Relaxed surfaces of Tm3AlO6 (R-3)

Miller indices refer to the conventional cell with roughly a = 9.1 Å, c = 10.6 Å. A slab's termination, or an adsorbate's site, needn't be the most stable one. Unless it was free, the lattice is the bulk crystal's, which may come from another functional.

A (21-34) slab (12 Al, 72 O and 36 Tm atoms), relaxed in r2SCAN:
120
Lattice="6.2924 0 0 0.5412 20.146 0 0 0 25.96" pbc="T T F"
O 4.15 10.045 7.786
O 5.485 12.253 7.837
Tm 4.305 2.855 7.943
O 1.43 19.855 7.899
O 5.795 4.453 8.037
O 2.301 2.266 8.057
Tm 0.261 6.392 8.092
O 2.315 6.78 8.055
Tm 3.34 12.159 8.063
O 6.125 16.414 8.071
O 3.462 14.259 8.209
O 6.425 8.614 8.341
Tm 2.425 8.947 8.332
Al 5.868 10.511 8.269
Al 2.558 0.281 8.409
O 4.346 0.838 8.399
O 1.457 10.914 8.408
Tm 5.673 14.372 8.435
Tm 1.505 17.74 8.471
O 3.561 18.646 8.467
Tm 4.663 17.246 9.522
Tm 6.043 0.39 9.568
O 3.798 4.046 9.696
O 5.23 6.374 9.787
O 1.044 13.895 9.789
O 2.561 16.422 9.869
Al 5.617 4.486 10.009
Tm 3.066 6.12 9.96
Al 2.883 14.559 9.995
O 1.943 0.672 10.113
Tm 1.957 2.874 10.088
O 5.685 10.555 10.098
O 6.502 18.415 10.089
O 6.039 2.65 10.162
O 3.131 8.387 10.228
O 3.262 12.48 10.178
O 1.152 5.048 10.25
O 4.76 15.022 10.311
Tm 5.404 8.448 10.448
Tm 1.17 11.796 10.513
O 5.065 0.304 11.642
O 4.252 18.14 11.56
Tm 4.305 11.311 11.652
Tm 6.362 14.659 11.702
O 0.737 7.966 11.776
Tm 2.876 0.039 11.898
O 5.386 4.602 11.916
O 2.216 10.476 11.907
O 2.339 14.741 11.905
Tm 2.422 16.99 12.045
Al 6.063 18.587 11.957
O 2.887 2.372 12.055
Al 2.594 8.578 12.088
O 6.133 12.492 12.111
Tm 5.125 2.407 12.226
O 2.972 6.601 12.157
O 6.515 16.759 12.319
Tm 0.879 5.82 12.424
O 4.464 9.124 12.352
O 1.604 19.027 12.401
Tm 4.06 5.311 13.536
O 0.475 2.007 13.608
O 3.876 12.25 13.559
O 5.258 14.518 13.641
Tm 6.107 8.724 13.735
O 1.967 4.53 13.803
O 5.64 18.785 13.849
Al 2.346 2.553 13.872
O 2.052 8.758 13.905
Tm 3.059 14.287 13.915
O 5.846 6.528 14.045
Al 5.71 12.69 14.003
O 2.724 0.655 14.053
Tm 2.064 11.091 14.062
O 3.142 16.536 14.055
O 4.202 3.165 14.184
O 6.166 10.827 14.318
Tm 5.411 16.618 14.258
Tm 1.176 19.965 14.308
O 1.229 13.137 14.4
Tm 4.311 19.48 15.447
Tm 5.828 2.683 15.512
O 0.721 16.255 15.649
O 1.808 2.743 15.732
O 3.788 6.083 15.71
O 5.193 8.48 15.798
O 2.997 10.459 15.848
O 2.218 18.797 15.782
O 5.547 0.576 15.862
Tm 2.983 8.257 15.872
O 5.271 12.862 15.871
Tm 1.873 5.01 16
Al 5.615 6.645 15.951
Al 2.598 16.717 15.965
O 2.92 14.855 16.091
O 6.002 4.757 16.173
O 4.437 17.382 16.171
O 1.141 7.085 16.264
Tm 5.189 10.741 16.392
Tm 0.817 14.031 16.438
O 1.919 12.631 17.493
Tm 3.975 13.536 17.489
Tm 6.1 16.905 17.525
O 3.482 0.217 17.552
Tm 2.514 2.183 17.628
O 4.807 2.516 17.619
O 0.593 10.293 17.561
Al 2.381 10.849 17.551
Al 5.364 0.62 17.691
O 2.019 17.018 17.751
O 2.625 4.351 17.905
Tm 4.678 4.739 17.868
O 5.436 6.678 17.923
O 2.638 8.865 17.903
O 5.648 14.863 17.889
Tm 2.14 19.117 17.897
Tm 0.634 8.276 18.017
O 4.051 11.422 18.061
O 6.288 19.024 18.123
O 0.789 1.086 18.174

A (21-31) slab (8 Al, 48 O and 24 Tm atoms), relaxed in r2SCAN with the first 32 atoms held:
80
Lattice="6.2924 0 0 -0.8118 13.8021 0 0 0 26.6369" pbc="T T F"
Tm 2.833 10.54 11.318
Tm 0.63 13.038 11.304
Al 2.605 6.708 11.475
Tm 4.58 0.379 11.647
Tm 2.377 2.876 11.633
O 0.187 3.125 11.846
Tm 5.426 5.092 11.796
O 3.161 4.876 11.922
O 0.748 6.509 12.09
O 2.499 0.749 12.44
O 1.021 11.163 12.417
O 5.104 12.668 12.545
Al 5.481 10.81 12.905
O -0.435 8.953 13.266
O 2.982 7.07 13.371
O 3.648 10.457 13.394
O 4.733 1.309 13.721
O 2.319 2.942 13.889
Tm 0.055 2.726 14.014
O 5.294 4.693 13.965
Tm 3.103 4.942 14.178
Tm 0.9 7.44 14.164
Al 2.876 1.11 14.336
Tm 4.039 8.583 14.507
Tm 1.836 11.08 14.493
O -0.354 11.329 14.706
Tm 4.885 13.296 14.657
O 2.62 13.08 14.782
O 1.018 0.911 14.95
O 1.291 5.565 15.277
O 1.958 8.953 15.3
O 5.375 7.069 15.405
O 3.586 7.598 7.668
O 3.141 4.247 7.761
O 2.632 0.273 8.11
O 5.668 2.086 8.22
O 4.234 12.608 8.162
Tm 0.39 0.169 8.318
Tm 3.536 2.226 8.425
Tm 1.219 4.64 8.523
Tm 4.079 5.968 8.771
Tm 2.119 8.544 8.778
Al 2.497 12.453 8.797
Tm 5.188 10.69 8.938
O 0.012 8.851 8.959
O 2.912 10.545 9.01
O 0.555 12.097 9.172
O 1.587 2.886 9.564
O 5.66 4.499 9.616
O 2.084 6.215 9.609
Al 6.029 2.585 10.039
O 0.12 0.723 10.374
O 4.202 2.238 10.48
O 2.712 12.667 10.593
O 4.427 6.907 10.799
O 2.094 8.516 10.965
O 5.023 10.32 11.041
Tm -0.219 8.319 11.12
Al 5.731 5.206 15.811
O -0.179 3.354 16.097
O 3.298 1.514 16.168
O 3.913 4.881 16.223
O 4.15 9.484 16.623
O 4.689 12.934 16.732
O 1.805 11.112 16.775
Tm 2.55 13.122 16.997
Tm 1.254 1.987 17.08
Al 2.241 9.152 17.069
Tm -0.49 10.874 17.152
Tm 4.341 2.922 17.353
Tm 2.044 5.549 17.366
O -0.104 5.734 17.55
Tm 5.151 7.621 17.51
O 2.919 7.506 17.703
O 0.51 8.967 17.671
O 1.673 0.088 17.998
O 2.391 3.516 18.037
O 5.62 1.37 18.229
Al 5.462 13.498 18.311
O 5.338 11.9 18.929

A (11-23) slab (8 Al, 48 O and 24 Tm atoms), relaxed in r2SCAN with the first 32 atoms held:
80
Lattice="6.2924 0 0 0.2706 14.3076 0 0 0 26.1076" pbc="T T F"
O 3.252 5.455 11.004
O 5.645 3.421 11.059
Tm 1.171 4.672 11.396
O 5.564 13.456 11.404
O 3.161 1.195 11.532
O 4.189 11.172 11.631
Tm 5.426 1.327 11.745
Tm 3.374 13.249 11.659
Al 6.022 11.669 11.972
Tm 6.347 7.705 12.198
Tm 2.377 10.09 12.284
O 1.562 12.167 12.312
O 2.319 7.836 12.412
Tm 4.31 4.36 12.548
O 0.187 9.883 12.539
O 2.228 3.577 12.939
O 6.128 5.61 12.884
O 0.748 1.071 13.169
Al 2.605 1.691 13.351
O 4.462 2.311 13.534
O 5.645 12.08 13.819
O 3.252 14.114 13.764
O 5.294 7.807 14.164
Tm 1.171 13.331 14.155
O 3.161 9.854 14.291
O 3.919 5.523 14.391
Tm 3.103 7.601 14.419
Tm 5.426 9.986 14.504
Al 5.751 6.021 14.731
Tm 6.076 2.056 14.958
Tm 2.107 4.441 15.043
O 1.291 6.519 15.071
O 1.264 12.473 7.791
O 6.043 8.991 8.418
Al 2.887 12.841 8.447
O 3.442 11.192 8.528
O 4.193 14.014 8.468
O 5.519 4.834 8.659
Tm 1.346 10.377 8.68
O 3.446 6.866 8.819
O 4.139 2.69 8.94
Tm 3.342 4.711 8.926
Tm 5.632 6.981 9.008
Tm 6.24 13.479 9.206
Al 5.893 3.123 9.283
Tm 2.503 1.423 9.494
O 1.513 3.538 9.464
O 0.136 1.328 9.608
Tm 4.584 9.961 9.765
O 2.16 13.587 9.934
O 6.345 11.3 10.101
O 2.457 9.223 10.205
O 0.995 6.69 10.447
Al 2.848 7.369 10.531
O 4.722 7.915 10.82
O 2.03 2.148 15.144
Tm 4.328 12.999 15.269
O 6.167 4.229 15.388
O 6.09 14.302 15.569
O 2.244 12.326 15.741
O 0.769 9.787 15.92
Al 2.624 10.365 16.107
O 4.484 11.011 16.289
O 2.998 8.533 16.453
O 5.341 6.386 16.793
O 3.045 3.954 16.941
Tm 2.829 1.779 17.043
O 5.139 2.095 17.124
Tm 0.957 7.691 17.083
Tm 5.039 4.275 17.177
O 4.069 14.129 17.276
Al 5.69 0.235 17.377
Tm 6.192 10.742 17.666
O 1.13 0.766 17.767
Tm 2.224 12.943 17.806
O 2.104 10.834 17.893
Tm 4.037 7.67 17.99
O 6.366 12.896 18.051
O 2.225 6.808 18.444
O 5.806 8.797 18.374

A (10-11) slab (8 Al, 48 O and 24 Tm atoms), relaxed in r2SCAN with the first 34 atoms held:
80
Lattice="8.7053 0 0 0 9.0881 0 0 0 27.8604" pbc="T T F"
Tm 8.534 1.41 11.878
O 6.787 2.873 11.891
O 0.637 3.519 11.87
Tm 4.182 5.954 11.878
O 2.434 7.417 11.891
O 4.989 8.063 11.87
Al 3.375 0 12.327
Al 7.727 4.544 12.327
O 1.76 1.025 12.784
O 4.315 1.671 12.763
Tm 2.568 3.134 12.776
O 6.113 5.569 12.784
O 8.668 6.215 12.763
Tm 6.92 7.678 12.776
O 7.473 0.578 13.627
O 3.121 5.122 13.627
Tm 6.048 2.246 13.93
Tm 1.696 6.79 13.93
O 7.597 3.898 14.179
O 3.245 8.442 14.179
O 2.127 3.014 14.943
O 6.479 7.558 14.943
Tm 1.782 0.835 15.054
Tm 6.135 5.379 15.054
O 4.835 3.592 15.193
O 0.482 8.136 15.193
Al 7.532 0 15.467
Al 3.179 4.544 15.467
O 5.876 0.952 15.741
O 1.524 5.496 15.741
Tm 0.223 3.709 15.88
Tm 4.576 8.253 15.88
O 8.584 1.53 15.991
O 4.232 6.074 15.991
Tm 1.529 6.648 7.788
O 8.611 5.106 7.869
O 3.119 8.199 7.956
O 6.729 7.549 8.706
O 2.518 3.026 8.756
Tm 6.618 5.429 8.803
Tm 2.116 0.845 8.854
O 5.241 3.705 8.926
O 0.61 8.132 8.863
Al 3.633 4.404 9.387
Al 7.709 8.949 9.388
Tm 0.598 3.745 9.471
O 2.038 5.524 9.468
Tm 4.775 8.18 9.463
O 6.202 0.777 9.593
O 0.149 1.52 9.591
O 4.582 6.036 9.69
O 3.41 0.633 10.465
O 7.838 5.164 10.517
Tm 5.145 2.266 10.623
Tm 0.708 6.801 10.807
O 3.678 3.947 11.12
O 8.086 8.474 11.119
O 3.187 0.699 16.641
O 7.54 5.241 16.631
Tm 4.684 2.313 16.935
Tm 0.448 6.913 17.137
O 3.167 3.929 17.288
O 7.59 8.535 17.339
Tm 8.093 1.432 18.241
O 6.307 3.092 18.248
O 2.239 7.431 18.164
O 4.636 8.073 18.158
Al 2.937 0.01 18.32
O 0.147 3.578 18.27
Tm 3.854 5.872 18.26
Al 7.336 4.82 18.367
O 1.409 0.973 18.806
O 5.817 5.654 18.949
O 3.904 1.522 18.969
Tm 2.192 3.02 18.985
O 8.229 6.29 18.971
Tm 6.58 7.769 19.066
O 6.725 0.796 19.839
Tm 5.323 2.556 20.016
O 3.682 4.022 20.046

A (11-20) slab (12 Al, 72 O and 36 Tm atoms), relaxed in r2SCAN with the first 46 atoms held:
120
Lattice="8.7053 0 0 0.7824 12.5604 0 0 0 28.9321" pbc="T T F"
Tm 5.355 3.589 12.075
Tm 5.746 9.869 12.075
O 5.796 5.756 12.194
O 6.187 12.036 12.194
O 1.136 2.704 12.336
O 1.527 8.984 12.336
Tm 2.869 1.537 12.91
Tm 3.261 7.817 12.91
Tm 1.874 4.744 12.963
Tm 2.266 11.024 12.963
O 3.608 3.576 13.537
O 3.999 9.856 13.537
O 7.653 0.524 13.679
O 8.044 6.804 13.679
Tm 8.094 2.691 13.798
Tm 8.485 8.971 13.798
O 6.163 3.597 14.183
O 6.554 9.877 14.183
O 1.655 0.274 14.257
O 2.047 6.554 14.257
Tm 6.141 5.867 14.373
Tm 6.532 12.148 14.373
O 4.418 1.287 14.562
O 0.45 4.44 14.631
O 4.81 7.568 14.562
O 0.841 10.721 14.631
Al 0 0 15.208
Al 4.548 3.14 15.208
Al 0.391 6.28 15.208
Al 4.939 9.42 15.208
O 8.647 1.84 15.786
O 9.038 8.12 15.786
O 4.678 4.993 15.855
O 5.069 11.273 15.855
Tm 2.956 0.413 16.044
Tm 3.347 6.693 16.044
O 2.933 2.683 16.234
O 7.441 6.006 16.16
O 3.325 8.963 16.234
O 7.832 12.286 16.16
Tm 1.002 3.589 16.619
Tm 1.394 9.869 16.619
O 1.444 5.756 16.738
O 1.835 12.036 16.738
O 5.488 2.704 16.88
O 5.88 8.984 16.88
O 7.833 12.464 7.301
O 5.316 2.868 7.937
O 5.833 9.164 7.91
Tm 7.07 1.596 8.421
Tm 6.659 11.176 8.428
Tm 6.102 4.685 8.591
Tm 7.526 8.133 8.601
O 3.232 0.466 9.144
O 7.787 3.712 9.142
O 3.686 6.781 9.138
Tm 3.63 2.554 9.278
Tm 4.089 8.937 9.27
O 8.171 9.954 9.272
O 1.82 3.624 9.615
O 6.413 6.632 9.66
O 2.218 9.901 9.654
O 5.937 0.377 9.775
Tm 1.881 5.793 9.834
Tm 2.199 12.099 9.804
O 8.751 1.276 9.927
O 0.48 7.499 9.895
O 4.751 4.463 10.139
O 5.154 10.732 10.121
Al 0.213 3.162 10.579
Al 4.711 6.318 10.669
Al 0.649 9.483 10.659
Al 5.086 12.541 10.665
O 4.242 1.861 11.238
O 4.671 8.134 11.222
O 0.382 5.01 11.325
O 0.747 11.299 11.349
Tm 7.32 0.427 11.497
Tm 7.737 6.659 11.507
O 3.068 6.023 11.612
O 3.422 12.302 11.607
O 7.283 2.666 11.702
O 7.681 8.888 11.698
Tm 7.206 1.564 17.401
Tm 6.175 4.796 17.498
Tm 7.643 7.783 17.456
Tm 6.596 11.014 17.458
O 7.901 3.574 17.954
O 8.32 9.879 17.997
O 3.774 6.824 18.223
O 3.27 0.475 18.39
Tm 3.702 2.71 18.415
Tm 4.128 8.938 18.384
O 2.179 9.907 18.738
O 6.14 0.249 18.775
O 1.739 3.539 18.759
O 6.475 6.568 18.819
Tm 2.099 12.145 18.874
O 8.782 1.324 19.097
Tm 1.865 5.836 19.136
O 0.53 7.667 19.131
O 4.927 4.319 19.155
O 5.209 10.793 19.203
Al 8.706 3.303 19.566
Al 9.173 9.538 19.591
Al 4.597 0.121 19.724
Al 4.739 6.415 19.987
O 8.823 4.988 20.218
O 4.44 1.84 20.302
O 4.907 8.241 20.317
O 9.336 11.302 20.277
Tm 7.313 0.459 20.579
Tm 7.681 6.707 20.564
O 3.228 5.826 20.658
O 7.384 2.678 20.76
O 7.852 9.017 20.795
Tm 5.508 3.658 21.01
Tm 6.008 9.896 21
O 6.238 12.039 21.236
O 5.944 5.724 21.281

A (0001) slab (12 Al, 72 O and 36 Tm atoms), relaxed in r2SCAN:
120
Lattice="9.0881 0 0 0 15.741 0 0 0 25.7195" pbc="T T F"
Al 0.005 15.729 7.877
O 7.505 0.243 8.404
O 1.02 1.227 8.401
O 3.467 11.733 8.378
O 6.212 12.971 8.44
O 1.617 5.004 8.524
O 0.569 14.251 8.476
O 3.856 14.632 8.472
O 8.449 6.958 8.596
O 8.024 3.929 8.673
O 5.55 9.273 8.812
Tm 5.308 0.363 8.979
Tm 2.225 3.094 8.99
O 5.195 6.212 8.976
O 2.729 8.075 9.005
Tm 1.559 12.262 9.025
Tm 6.686 10.956 9.145
Al 4.503 13.014 9.155
Al 9.041 5.393 9.317
Tm 6.092 4.437 9.535
Tm 6.642 7.619 9.631
Tm 0.726 8.249 9.585
Tm 3.675 9.851 9.608
Tm 8.231 2.12 9.733
Tm 3.169 6.122 9.686
Tm 7.633 13.941 9.717
Tm 2.283 15.392 9.741
O 3.574 1.334 9.892
O 6.055 2.219 9.947
O 3.93 3.924 9.946
O 8.536 12.042 9.899
O 8.029 9.453 9.987
O 1.477 10.385 9.953
O 5.118 11.701 10.443
O 2.696 13.355 10.419
O 5.718 14.708 10.418
O 0.822 3.23 10.451
O 7.536 5.546 10.61
O 1.023 6.378 10.622
Al 4.495 2.534 11.097
Al 9.038 10.621 11.057
O 6.192 7.666 11.845
O 3.89 9.439 11.786
O 8.095 14.417 11.816
O 1.654 15.547 11.808
O 8.378 1.511 11.85
O 3.538 6.493 11.873
O 0.573 8.966 12.049
O 5.58 3.882 12.098
O 7.506 10.813 12.21
O 5.104 1.212 12.335
O 3.064 2.795 12.317
O 0.905 11.711 12.284
Tm 0.877 3.07 12.522
Tm 5.297 11.028 12.511
Tm 2.273 13.424 12.531
Tm 5.985 14.951 12.5
Tm 6.892 5.673 12.618
Tm 1.451 6.93 12.628
Al 0 0 12.86
Al 4.544 7.87 12.86
Tm 7.637 8.811 13.091
Tm 2.196 10.068 13.102
Tm 3.103 0.79 13.219
Tm 6.815 2.317 13.188
Tm 3.791 4.713 13.209
Tm 8.211 12.671 13.198
O 8.183 4.03 13.435
O 6.024 12.946 13.403
O 3.984 14.529 13.385
O 1.582 4.928 13.509
O 3.508 11.859 13.621
O 8.515 6.775 13.67
O 5.55 9.248 13.847
O 7.434 0.194 13.912
O 0.993 1.324 13.904
O 5.198 6.302 13.934
O 2.896 8.075 13.874
O 0.71 14.23 13.869
Al 4.594 13.207 14.622
Al 0.05 5.12 14.663
O 8.065 9.363 15.098
O 1.552 10.195 15.109
O 3.37 1.033 15.301
O 6.392 2.386 15.301
O 3.97 4.04 15.277
O 8.266 12.511 15.268
O 1.059 6.288 15.732
O 0.552 3.699 15.821
O 7.611 5.356 15.766
O 5.158 11.817 15.774
O 3.033 13.522 15.773
O 5.514 14.407 15.827
Tm 6.805 0.349 15.979
Tm 1.455 1.8 16.002
Tm 5.919 9.619 16.034
Tm 0.857 13.621 15.986
Tm 5.413 5.89 16.112
Tm 8.362 7.492 16.134
Tm 2.446 8.122 16.089
Tm 2.996 11.304 16.185
Al 0.047 10.348 16.402
Al 4.585 2.727 16.565
Tm 2.402 4.785 16.575
Tm 7.529 3.479 16.694
O 6.359 7.666 16.714
O 3.893 9.529 16.743
Tm 6.863 12.647 16.73
Tm 3.78 15.378 16.741
O 3.538 6.468 16.907
O 1.064 11.812 17.047
O 0.639 8.783 17.123
O 5.232 1.109 17.247
O 8.52 1.49 17.244
O 7.471 10.737 17.196
O 2.876 2.77 17.279
O 5.621 4.008 17.342
O 8.068 14.514 17.318
O 1.584 15.498 17.315
Al 9.083 0.012 17.842

A (12-32) slab (8 Al, 48 O and 24 Tm atoms), relaxed in r2SCAN:
80
Lattice="8.7053 0 0 -0.3912 11.0469 0 0 0 25.3924" pbc="T T F"
Tm 0.447 6.115 7.868
O -0.052 4.16 8.066
O 7.621 9.519 8.084
Tm 6.712 0.195 8.179
O 4.767 6.722 8.329
O 4.859 1.157 8.354
O 2.2 0.74 8.612
O 2.186 6.212 8.775
Tm 1.159 2.556 8.896
Tm 6.206 7.999 8.93
Al 3.907 5.405 9.138
Al 3.359 10.893 9.054
O 5.358 4.286 9.198
O 5.074 9.867 9.19
O 2.398 9.377 9.275
O 8.122 1.099 9.419
O 7.888 6.563 9.429
O 2.852 3.726 9.46
Tm 0.456 10.316 9.505
Tm 7.294 4.402 9.915
Tm 4.585 2.497 10.095
Tm 2.226 7.642 10.524
O 4.033 0.399 10.777
O 0.391 3.153 10.812
O 3.638 5.891 10.904
O 0.258 8.643 10.942
O 6.531 2.665 11.142
O 6.255 8.053 11.08
Al 8.113 1.582 11.401
Al 7.933 7.125 11.403
Tm 5.036 9.893 11.42
O 1.005 0.468 11.535
Tm 2.093 4.378 11.481
O 6.861 5.562 11.74
O 0.856 6.197 11.69
O 6.797 11.012 11.961
O 3.563 2.854 12.145
O 3.51 8.418 12.12
Tm 5.006 6.715 12.327
Tm 2.912 0.749 12.592
Tm -0.124 9.794 12.801
Tm 6.488 3.828 13.066
O 7.93 7.689 13.247
O 7.983 2.125 13.272
O 4.305 10.577 13.432
O 1.932 4.346 13.703
O 4.632 4.981 13.653
Tm 0.695 6.165 13.912
O 1.783 10.075 13.857
Tm 6.457 0.65 13.972
Al 3.56 3.418 13.99
Al 3.381 8.961 13.991
O 5.238 2.49 14.312
O 4.962 7.878 14.251
O 2.529 1.899 14.451
O 7.855 4.652 14.488
O 2.397 7.39 14.58
O 7.46 10.144 14.615
Tm 0.562 2.901 14.868
Tm 6.909 8.046 15.297
Tm 4.199 6.141 15.478
Tm 2.332 0.227 15.887
O -0.064 6.817 15.933
O 3.605 3.98 15.964
O 3.371 9.444 15.973
O 0.39 1.166 16.117
O 6.419 0.676 16.202
O 6.135 6.257 16.194
Al 7.586 5.138 16.254
Al 7.743 10.697 16.339
Tm 5.287 2.544 16.462
Tm 1.629 7.987 16.496
O 0.602 4.331 16.617
O 0.588 9.803 16.781
O 6.634 9.386 17.039
O 6.727 3.821 17.063
Tm 4.781 10.348 17.213
O 3.872 1.024 17.309
O 2.84 6.383 17.326
Tm 2.341 4.427 17.524

A (21-31) slab (16 Al, 96 O and 48 Tm atoms), relaxed in r2SCAN:
160
Lattice="12.5847 0 0 -0.8118 13.8021 0 0 0 26.7419" pbc="T T F"
Al 11.375 13.4 8.012
O -0.488 11.872 8.062
O 9.703 13.207 8.123
O 3.321 13.423 8.063
O 9.124 9.67 8.178
O 2.955 10.011 8.25
O 6.261 12.008 8.267
O 8.614 5.786 8.553
O 0.469 0.896 8.706
O 4.765 4.443 8.656
O 11.089 4.555 8.711
O 2.411 5.957 8.661
O 5.398 7.678 8.739
O 11.656 7.667 8.752
Tm 6.404 5.784 8.859
Tm 0.197 5.874 8.85
Tm 9.516 7.704 8.942
Tm 3.274 7.974 8.946
Tm 7.124 10.182 8.874
Tm 1.001 10.477 8.976
Tm 4.16 11.759 8.958
Tm 7.692 13.488 9.035
Tm 2.667 0.363 9.165
Tm 10.193 11.176 9.196
Al 3.053 4.327 9.329
Al 9.309 4.255 9.33
Tm 11.929 2.712 9.395
O 6.773 0.781 9.513
O 3.429 2.383 9.533
O 9.747 2.44 9.456
Tm 5.699 2.572 9.457
O 1.117 3.965 9.718
O 7.36 3.932 9.797
O 1.337 8.543 10.032
O 7.621 8.344 10.081
O 5.373 9.98 10.145
O 8.227 11.607 10.087
O 1.844 12.015 10.066
O 11.707 10.009 10.171
Al 5.782 8.155 10.547
Al 12.086 8.206 10.511
O 6.128 6.278 10.937
O -0.088 6.354 10.931
O 3.923 7.808 11.025
O 10.233 7.803 11.012
O 3.29 4.489 11.148
O 9.573 4.477 11.15
O 4.164 12.52 11.2
O 10.507 12.452 11.179
O 8.851 0.172 11.277
O 2.502 0.392 11.395
O 11.833 2.085 11.454
Tm 0.284 0.085 11.576
Tm 6.558 0.15 11.559
O 5.547 2.192 11.578
Tm 9.578 2.202 11.669
Tm 3.352 2.33 11.788
Tm 1.198 4.851 11.843
Tm 7.494 4.821 11.865
Al 8.605 12.226 11.868
Al 2.326 12.286 11.855
Tm 2.098 8.454 12.111
Tm 8.408 8.452 12.105
Tm 4.348 6.013 12.212
Tm 10.657 6.014 12.211
Tm 5.106 10.68 12.163
O -0.074 8.706 12.348
O 6.202 8.692 12.326
Tm 11.451 10.663 12.251
O 9.216 10.444 12.378
O 2.854 10.469 12.357
O 0.442 12.128 12.505
O 6.716 12.098 12.5
O 1.546 2.929 12.885
O 7.862 2.924 12.955
O 2.243 6.331 13.012
O 8.548 6.349 13.001
O 11.986 4.464 13.059
O 5.705 4.506 13.156
Al 12.295 2.603 13.33
Al 6.041 2.609 13.411
O 0.046 0.706 13.586
O 6.35 0.749 13.683
O 2.697 12.683 13.73
O 8.976 12.665 13.741
O 10.474 2.288 13.787
O 4.205 2.283 13.857
O 4.498 6.886 14.237
O 10.808 6.916 14.242
O 2.086 8.545 14.385
O 8.308 8.571 14.364
O 5.014 10.308 14.394
O 11.322 10.322 14.416
Tm 6.073 8.351 14.491
Tm 0.591 13.001 14.53
Tm 6.867 13 14.531
Tm -0.167 8.334 14.579
Tm 2.842 10.56 14.631
Tm 9.116 10.562 14.637
Tm 4.553 0.361 14.899
Tm 10.842 0.391 14.877
Al 2.613 6.728 14.887
Al 8.919 6.788 14.874
Tm 2.399 2.882 14.954
Tm 8.758 3.01 15.072
O 0.205 3.02 15.163
Tm 5.467 5.127 15.166
Tm 11.778 5.062 15.183
O 6.503 3.127 15.288
O 3.249 4.82 15.347
O 9.485 5.04 15.465
O 0.775 6.494 15.542
O 2.462 0.723 15.594
O 8.763 0.735 15.592
O 7.017 6.562 15.563
O 1.016 11.206 15.716
O 7.292 11.211 15.73
O 5.027 12.66 15.81
O 11.396 12.736 15.805
Al 5.438 10.809 16.231
Al 11.743 10.859 16.195
O -0.434 9.035 16.597
O 5.817 9.005 16.571
O 3.095 6.999 16.676
O 9.297 7.407 16.655
O 3.602 10.471 16.71
O 9.903 10.67 16.661
O 10.976 1.28 16.945
O 4.634 1.247 17.024
O 2.322 2.829 17.208
O 11.563 4.431 17.229
Tm 6.407 2.5 17.347
Tm 0.052 2.64 17.285
O 8.589 2.772 17.286
Al 2.698 0.885 17.412
Al 9.027 0.957 17.412
Tm 7.331 7.838 17.546
Tm 3.084 4.849 17.577
Tm 9.832 5.526 17.707
Tm 0.779 7.255 17.784
Tm 3.939 8.538 17.766
Tm 1.665 11.041 17.796
Tm 8.008 11.31 17.8
Tm 10.4 8.833 17.867
Tm 4.742 13.14 17.892
Tm 11.12 13.231 17.883
O 7.247 0.657 18.03
O 5.282 4.317 18.035
O -0.459 11.336 18.003
O 5.868 11.347 17.99
O 0.987 0.769 18.086
O 2.529 13.057 18.081
O 8.911 13.229 18.189
O 11.263 7.006 18.474
O 1.985 9.003 18.492
O 7.821 5.807 18.619
O 8.4 9.344 18.564
O 1.619 5.591 18.679
Al 6.149 5.615 18.729
O 5.427 7.142 18.68
